Relaxed structures from a DFT study of MoF6 adsorbed on α-cristobalite SiO2(101) with 2.4 OSiMe3 and 2.4 OH per nm²

They can include metastable forms and reference structures, such as a clean host or a free molecule. Learned potentials proposed many of the starting structures, and made any amorphous part.

A slab (C12F6H48MoO64Si36), relaxed in r2SCAN+rVV10 with the first 40 atoms held:
167
Lattice="12.8567 0 0 -2.0524 12.6918 0 0 0 33" pbc="T T F"
H 7.08 2.814 5
H 3.353 5.987 5
H -0.375 9.16 5
H 8.755 12.333 5
H 1.73 0.184 5.474
H 10.859 3.357 5.474
H 7.132 6.53 5.474
H 3.405 9.703 5.474
O 5.86 1.102 6.332
O 2.133 4.275 6.332
O 11.262 7.448 6.332
O 7.535 10.621 6.332
Si 6.589 2.542 6.355
Si 2.862 5.715 6.355
Si -0.866 8.888 6.355
Si 8.264 12.061 6.355
Si 2.254 0.294 6.843
O 9.267 0.518 6.773
Si 11.383 3.467 6.843
O 5.539 3.691 6.773
Si 7.656 6.64 6.843
O 1.812 6.864 6.773
Si 3.929 9.813 6.843
O 10.941 10.037 6.773
O 0 2.816 6.898
O 9.129 5.989 6.898
O 5.402 9.162 6.898
O 1.675 12.335 6.898
Si 5.232 0.017 7.345
O 2.383 1.84 7.29
Si 1.505 3.19 7.345
O 11.512 5.013 7.29
Si 10.634 6.363 7.345
O 7.785 8.186 7.29
Si 6.907 9.536 7.345
O 4.058 11.358 7.29
O 7.806 2.577 7.414
O 4.078 5.75 7.414
O 0.351 8.923 7.414
O 9.48 12.096 7.414
Si 9.105 1.724 7.831
Si 5.376 4.892 7.844
Si 1.647 8.063 7.841
O 10.411 2.673 7.864
O 6.68 5.847 7.865
O 2.952 9.018 7.869
Si 10.778 11.234 7.857
O -0.771 12.186 7.865
O 5.262 0.651 8.833
O 1.607 3.807 8.833
O 10.667 7.008 8.837
O 6.863 10.154 8.845
O 8.898 1.121 9.305
O 5.188 4.284 9.325
O 1.424 7.457 9.319
O 10.603 10.638 9.352
O 0.604 1.825 10.216
O 9.629 5.066 10.185
O 2.208 11.378 10.236
Si 4.902 0.177 10.329
Si 1.209 3.319 10.318
Si 10.286 6.536 10.34
O 5.905 8.223 10.345
Si 6.531 9.714 10.368
O 11.164 0.608 10.586
O 3.653 6.895 10.63
Si 9.661 1.167 10.722
O 7.409 3.756 10.692
Si 5.896 4.303 10.776
Si 2.148 7.452 10.761
O -0.072 10.109 10.762
Si -1.595 10.667 10.832
O 0.074 4.312 10.88
O 3.777 1.127 10.992
O 9.214 7.528 11.031
O 5.461 10.698 11.083
Si 12.617 0.893 11.241
Si 8.903 4.062 11.226
O 7.894 9.791 11.212
Si 1.442 10.363 11.223
O 6.207 0.237 11.261
O 9.734 2.679 11.301
O 2.478 3.377 11.312
O 11.597 6.511 11.28
Si 5.1 7.189 11.297
O 2.233 8.974 11.336
O 5.937 5.806 11.38
O -1.524 12.175 11.413
O 8.828 0.225 11.714
O 5.066 3.332 11.753
Si -0.035 5.614 11.833
O 1.311 6.516 11.765
O 10.423 9.726 11.835
Si 3.699 2.482 11.885
Si 9.037 8.888 11.906
Si 5.393 12.102 11.895
O 12.521 1.57 12.709
O 8.942 4.688 12.721
O 1.487 11.083 12.732
H 12.19 2.472 12.781
O 4.973 7.715 12.819
H 1.276 12.028 12.783
H 8.328 5.394 12.942
H 4.423 8.476 13.034
O -0.241 5.069 13.329
O 3.48 2.049 13.414
H 8.105 2.306 13.441
O 8.606 8.567 13.408
H -1.099 7.828 13.547
O 5.185 11.93 13.476
H 2.916 5.122 13.71
F 0.915 8.886 13.789
H 6.432 2.099 13.965
H 4.614 4.764 14.048
H 6.758 6.152 14.049
H 10.261 7.066 14.047
H 10.231 0.567 14.075
F 3.131 9.709 14.103
H 5.996 9.768 14.077
C 7.475 1.972 14.266
C 3.599 4.689 14.447
C 11.273 7.301 14.37
H 0.744 3.066 14.635
Si 7.854 0.2 14.707
F -0.096 11.129 14.691
H 7.947 11.617 14.663
Si 3.205 2.906 14.827
Si -0.7 5.736 14.792
Si 7.831 8.251 14.841
C 7.653 12.657 14.819
H 10.215 4.232 14.922
C 7.387 6.44 14.897
Mo 1.527 10.258 14.871
F 2.106 12.018 14.912
H 8.261 5.788 14.958
C 6.311 9.303 15.009
H 7.671 2.646 15.106
H 1.25 1.494 15.239
H 11.222 7.997 15.205
C 1.444 2.567 15.304
H 3.556 5.312 15.341
H 1.506 6.716 15.31
H 5.472 8.714 15.388
C 11.027 4.5 15.604
H 6.502 10.103 15.724
H 10.071 0.267 15.804
C 0.788 6.092 15.846
H 6.791 6.252 15.795
H 11.554 3.585 15.881
H 5.369 2.388 15.963
F 0.518 9.314 16.096
H 9.497 9.577 16.126
C 4.308 2.306 16.195
H 1.3 5.189 16.176
H 1.234 2.886 16.328
C 8.921 8.665 16.299
C 4.973 12.436 16.305
H 3.912 12.679 16.281
F 2.6 10.204 16.37
H 4.093 1.27 16.461
H 10.584 4.916 16.513
H 9.614 7.871 16.57
H 5.061 11.379 16.551
H 0.47 6.646 16.733
H 7.479 0.32 17.117
H 4.115 2.919 17.081
H 8.273 8.847 17.162

A slab (C12F6H48MoO64Si36), relaxed in r2SCAN+rVV10 with the first 40 atoms held:
167
Lattice="12.8567 0 0 -2.0524 12.6918 0 0 0 33" pbc="T T F"
H 7.08 2.814 5
H 3.353 5.987 5
H -0.375 9.16 5
H 8.755 12.333 5
H 1.73 0.184 5.474
H 10.859 3.357 5.474
H 7.132 6.53 5.474
H 3.405 9.703 5.474
O 5.86 1.102 6.332
O 2.133 4.275 6.332
O 11.262 7.448 6.332
O 7.535 10.621 6.332
Si 6.589 2.542 6.355
Si 2.862 5.715 6.355
Si -0.866 8.888 6.355
Si 8.264 12.061 6.355
Si 2.254 0.294 6.843
O 9.267 0.518 6.773
Si 11.383 3.467 6.843
O 5.539 3.691 6.773
Si 7.656 6.64 6.843
O 1.812 6.864 6.773
Si 3.929 9.813 6.843
O 10.941 10.037 6.773
O 0 2.816 6.898
O 9.129 5.989 6.898
O 5.402 9.162 6.898
O 1.675 12.335 6.898
Si 5.232 0.017 7.345
O 2.383 1.84 7.29
Si 1.505 3.19 7.345
O 11.512 5.013 7.29
Si 10.634 6.363 7.345
O 7.785 8.186 7.29
Si 6.907 9.536 7.345
O 4.058 11.358 7.29
O 7.806 2.577 7.414
O 4.078 5.75 7.414
O 0.351 8.923 7.414
O 9.48 12.096 7.414
Si 9.104 1.722 7.834
Si 5.377 4.891 7.847
Si 1.649 8.069 7.839
O 10.41 2.671 7.866
O 6.681 5.845 7.866
O 2.957 9.016 7.865
Si 10.778 11.235 7.854
O -0.774 12.19 7.865
O 5.276 0.637 8.835
O 1.525 3.803 8.849
O 10.674 6.999 8.829
O 6.937 10.149 8.847
O 8.879 1.12 9.308
O 5.184 4.296 9.336
O 1.432 7.486 9.325
O 10.587 10.64 9.344
O 9.589 5.08 10.222
O 2.107 11.42 10.242
Si 4.829 0.198 10.32
O 0.472 1.898 10.296
Si 10.237 6.559 10.319
O 5.861 8.237 10.266
Si 6.501 9.719 10.342
Si 1.113 3.379 10.354
O 11.089 0.569 10.655
Si 9.596 1.164 10.749
O 3.626 6.935 10.688
O 7.367 3.764 10.754
Si 5.857 4.329 10.805
Si 2.131 7.533 10.777
O -0.115 10.097 10.795
Si -1.622 10.675 10.829
O 3.725 1.234 10.878
O 9.131 7.584 10.892
O 5.394 10.74 10.931
O 0.014 4.397 10.965
O 6.101 0.246 11.309
Si 12.544 0.886 11.29
O 9.694 2.678 11.316
O 2.397 3.437 11.332
Si 8.872 4.067 11.264
O 11.517 6.605 11.297
Si 5.098 7.232 11.281
O 7.759 9.765 11.349
Si 1.385 10.43 11.306
O 5.914 5.842 11.387
O 2.211 9.039 11.369
O -1.549 12.19 11.398
O 8.715 0.26 11.741
O 4.982 3.401 11.788
O 1.264 6.613 11.766
O 10.337 9.762 11.812
Si 5.307 12.077 11.843
Si 3.626 2.522 11.851
Si -0.095 5.743 11.86
Si 8.994 8.865 11.877
O 12.444 1.49 12.792
O 8.927 4.664 12.77
O 5.051 7.834 12.788
O 1.425 11.061 12.8
H 12.065 2.366 12.908
H 4.652 8.699 12.922
H 1.073 11.947 12.933
H 8.441 5.472 12.957
O 3.38 1.997 13.35
O -0.309 5.388 13.413
O 8.734 8.35 13.37
O 5.127 11.702 13.395
H -0.015 8.481 13.511
H 7.575 2.174 13.634
H 5.902 1.671 13.894
H 11.142 8.171 13.869
H 3.823 4.965 14.185
H 6.756 6.099 14.192
H 6.374 9.869 14.239
H 9.82 0.659 14.341
C 6.898 1.684 14.34
C -0.705 8.102 14.271
H 0.905 3.589 14.416
H 2.213 6.8 14.626
H 5.214 4.01 14.697
Si 5.433 12.652 14.738
Si -0.216 6.375 14.759
Si 3.168 2.661 14.867
C 4.168 4.233 14.92
Si 8.033 8.115 14.853
H 0.834 1.943 15.046
H 8.269 5.609 14.999
C 7.465 6.346 14.989
H 7.741 11.734 15.043
C 9.319 0.024 15.076
C 1.348 2.903 15.139
H -0.636 8.779 15.126
C 6.556 9.218 15.094
H 6.854 2.312 15.232
H 5.653 8.627 15.255
C 1.524 6.468 15.407
H 10.485 5.551 15.613
H 1.889 5.522 15.802
H 3.426 11.747 15.834
H 4.131 4.709 15.903
H 6.913 6.237 15.928
H 3.343 0.456 15.973
C 11.507 5.573 15.997
H 6.707 9.852 15.969
H 9.509 0.449 16.066
H 4.857 1.35 16.142
C 3.773 1.448 16.136
H 1.158 3.292 16.143
F 9.071 3.388 16.136
H 9.635 9.554 16.058
C 4.467 11.887 16.132
H 11.821 4.54 16.162
H 1.563 7.206 16.213
H 10.148 7.868 16.161
C 9.281 8.525 16.169
H 4.867 10.911 16.404
H 11.503 6.087 16.961
H 4.483 12.518 17.023
H 3.463 1.779 17.131
H 8.806 8.441 17.151
F 6.795 3.81 17.296
F 8.79 5.374 17.799
Mo 8.52 3.566 17.868
F 8.218 1.759 17.955
F 10.241 3.318 18.434
F 7.971 3.72 19.609

A slab (C12F6H48MoO64Si36), relaxed in r2SCAN+rVV10 with the first 40 atoms held:
167
Lattice="12.8567 0 0 -2.0524 12.6918 0 0 0 33" pbc="T T F"
H 7.08 2.814 5
H 3.353 5.987 5
H -0.375 9.16 5
H 8.755 12.333 5
H 1.73 0.184 5.474
H 10.859 3.357 5.474
H 7.132 6.53 5.474
H 3.405 9.703 5.474
O 5.86 1.102 6.332
O 2.133 4.275 6.332
O 11.262 7.448 6.332
O 7.535 10.621 6.332
Si 6.589 2.542 6.355
Si 2.862 5.715 6.355
Si -0.866 8.888 6.355
Si 8.264 12.061 6.355
Si 2.254 0.294 6.843
O 9.267 0.518 6.773
Si 11.383 3.467 6.843
O 5.539 3.691 6.773
Si 7.656 6.64 6.843
O 1.812 6.864 6.773
Si 3.929 9.813 6.843
O 10.941 10.037 6.773
O 0 2.816 6.898
O 9.129 5.989 6.898
O 5.402 9.162 6.898
O 1.675 12.335 6.898
Si 5.232 0.017 7.345
O 2.383 1.84 7.29
Si 1.505 3.19 7.345
O 11.512 5.013 7.29
Si 10.634 6.363 7.345
O 7.785 8.186 7.29
Si 6.907 9.536 7.345
O 4.058 11.358 7.29
O 7.806 2.577 7.414
O 4.078 5.75 7.414
O 0.351 8.923 7.414
O 9.48 12.096 7.414
Si 9.104 1.721 7.835
Si 5.378 4.893 7.844
Si 1.649 8.069 7.839
O 10.41 2.671 7.866
O 6.682 5.846 7.865
O 2.957 9.016 7.865
Si 10.778 11.234 7.855
O -0.774 12.191 7.866
O 5.267 0.633 8.837
O 10.66 7.011 8.826
O 6.947 10.158 8.842
O 1.522 3.794 8.854
O 8.886 1.11 9.307
O 5.193 4.293 9.329
O 1.432 7.483 9.323
O 10.59 10.639 9.346
O 9.652 5.053 10.213
O 5.894 8.217 10.23
Si 4.847 0.183 10.329
O 0.515 1.875 10.322
Si 10.266 6.547 10.321
Si 6.523 9.702 10.331
O 2.131 11.402 10.258
Si 1.144 3.363 10.368
O 11.115 0.561 10.635
O 3.649 6.932 10.648
Si 9.614 1.139 10.743
O 7.406 3.778 10.714
Si 5.892 4.326 10.785
Si 2.152 7.519 10.766
O -0.102 10.085 10.782
Si -1.613 10.653 10.828
O 3.749 1.208 10.915
O 5.409 10.706 10.935
O 0.043 4.365 11.004
O 9.151 7.532 10.951
Si 8.909 4.052 11.248
Si 5.119 7.225 11.249
O 6.142 0.235 11.288
Si 12.562 0.864 11.294
O 9.706 2.65 11.319
O 2.446 3.431 11.321
O 11.573 6.606 11.259
O 7.785 9.739 11.331
Si 1.394 10.409 11.31
O 5.932 5.836 11.376
O 2.223 9.021 11.369
O -1.543 12.162 11.418
O 8.752 0.215 11.735
O 5.04 3.379 11.766
O 1.31 6.58 11.76
O 10.356 9.729 11.807
Si 5.33 12.05 11.836
Si 3.674 2.521 11.855
Si -0.064 5.736 11.861
Si 9.005 8.844 11.897
O 5.061 7.845 12.747
O 12.439 1.456 12.801
O 8.962 4.647 12.753
O 1.417 11.024 12.811
H 12.041 2.324 12.919
H 8.484 5.46 12.939
H 4.667 8.715 12.867
H 0.971 11.86 12.978
O 3.457 2.055 13.377
O -0.31 5.428 13.418
O 8.721 8.384 13.405
H -0.079 8.51 13.424
O 5.122 11.672 13.382
H 7.65 2.074 13.591
H 5.942 1.758 13.905
H 11.097 8.193 13.857
H 3.942 5.083 14.029
H 6.802 6.016 14.086
C -0.735 8.145 14.219
C 6.944 1.673 14.325
H 9.795 0.241 14.398
H 1.115 3.912 14.362
H 6.354 9.861 14.358
H 2.217 6.88 14.525
H 5.331 4.151 14.589
Si -0.206 6.443 14.744
F 10.075 11.161 14.697
F -0.614 12.518 14.692
H 0.912 2.235 14.8
Si 3.275 2.826 14.844
C 4.287 4.389 14.8
Si 5.335 12.606 14.751
C 7.466 6.269 14.918
Si 7.993 8.054 14.859
C 1.462 3.14 15.048
H 8.282 5.547 14.966
H 5.582 8.487 15.142
H -0.635 8.841 15.055
C 6.481 9.105 15.132
H 7.004 2.319 15.206
C 7.132 12.599 15.241
C 1.55 6.606 15.346
F 12.043 0.921 15.591
H 7.489 11.619 15.556
H 10.533 5.586 15.689
H 3.209 11.795 15.682
H 4.249 4.917 15.756
H 1.941 5.706 15.816
H 6.871 6.138 15.826
C 11.567 5.652 16.032
C 4.239 11.841 16.04
Mo -1.88 12.125 15.959
H 9.348 0.608 16.065
H 3.491 0.691 16.084
H 1.202 3.436 16.067
H 1.59 7.414 16.082
H 10.189 7.991 16.064
H 6.551 9.616 16.094
H 4.967 1.643 16.225
C 3.88 1.704 16.196
H 11.914 4.635 16.226
C 9.193 8.387 16.242
H 4.563 10.82 16.249
H 9.277 9.456 16.438
F -0.909 10.659 16.479
H 11.579 6.2 16.977
H 4.248 12.399 16.979
F 1.102 0.431 17.186
H 3.538 2.079 17.164
H 8.808 7.925 17.157
F 9.733 11.66 17.224
